Relaxed structures from a DFT study of the gas-phase insertion WOF4 + SiH2 → WO(SiH2F)F3

They can include metastable forms and fragments. Learned potentials proposed many of the starting structures.

A free molecule (4 F, 2 H, 1 O, 1 Si and 1 W atoms, singlet), relaxed in ωB97X-D3(BJ):
9
pbc="F F F"
W 1.152 0.344 -0.006
F 2.673 -0.645 0.458
F 0.982 -0.717 -1.53
F 0.821 0.7 1.777
F -2.155 0.474 1.108
Si -1.332 -0.298 -0.03
H -1.382 -1.755 0.249
H -1.923 0.017 -1.35
O 1.163 1.879 -0.675

The reactants' complex (4 F, 2 H, 1 O, 1 Si and 1 W atoms, singlet), relaxed in ωB97X-D3(BJ):
9
pbc="F F F"
W 0.454 -0.005 -1.157
F 2.099 -0.825 -1.126
F -0.804 0.837 -2.2
F -0.18 -1.582 -1.882
F 1.382 1.589 -1.206
O -0.14 -0.025 0.422
Si -0.54 0.562 2.34
H -2.008 0.317 2.04
H -0.263 -0.868 2.769
